Relaxed structures: P63/mmc Zn(0001) on P-3m1 CaI2(0001)

3 cells of Zn(0001) on 1 of CaI2(0001), with [01-10] along [11-20]; the film is strained by −1.7% and −1.7% in the plane and +4.0% along its normal. The learned potential PET-MAD placed the film on the substrate, for up to three pairs of terminations. DFT then relaxed up to 6 Å on each side of the interface, with the rest of the substrate held and the rest of the film rigid, and the same atoms of each slab alone.

The interface (Ca3I6Zn15), relaxed in r2SCAN+rVV10:
24
Lattice="4.4726 0 0 -2.2363 3.8734 0 0 0 44.8" pbc="T T F"
I 2.234 1.289 7.079
Ca 2.233 3.868 8.845
I -0.001 2.583 10.622
I 2.236 1.291 14.086
Ca 0 0 15.866
I 0 2.582 17.645
I 2.229 1.276 21.024
Ca 2.228 3.858 22.788
I -0.008 2.567 24.55
Zn 0.848 1.129 28.101
Zn -1.392 2.422 28.096
Zn 0.848 3.715 28.096
Zn -0.631 1.155 30.559
Zn 1.606 2.446 30.562
Zn -0.631 3.737 30.56
Zn 0.859 1.155 32.899
Zn -1.377 2.446 32.899
Zn 0.859 3.737 32.899
Zn -0.631 1.15 35.276
Zn 1.605 2.441 35.276
Zn -0.631 3.732 35.276
Zn 0.857 1.151 37.727
Zn -1.38 2.443 37.727
Zn 0.857 3.734 37.727

The strained slab of P63/mmc Zn(0001) alone (Zn15), relaxed in r2SCAN+rVV10:
15
Lattice="4.4726 0 0 -2.2363 3.8734 0 0 0 23.04" pbc="T T F"
Zn 0.85 1.144 6.72
Zn -1.387 2.435 6.72
Zn 0.85 3.726 6.72
Zn -0.632 1.158 9.176
Zn 1.605 2.449 9.176
Zn -0.632 3.741 9.176
Zn 0.855 1.152 11.513
Zn -1.381 2.443 11.513
Zn 0.855 3.734 11.513
Zn -0.635 1.147 13.89
Zn 1.601 2.438 13.89
Zn -0.635 3.729 13.89
Zn 0.853 1.148 16.341
Zn -1.384 2.439 16.341
Zn 0.853 3.73 16.341
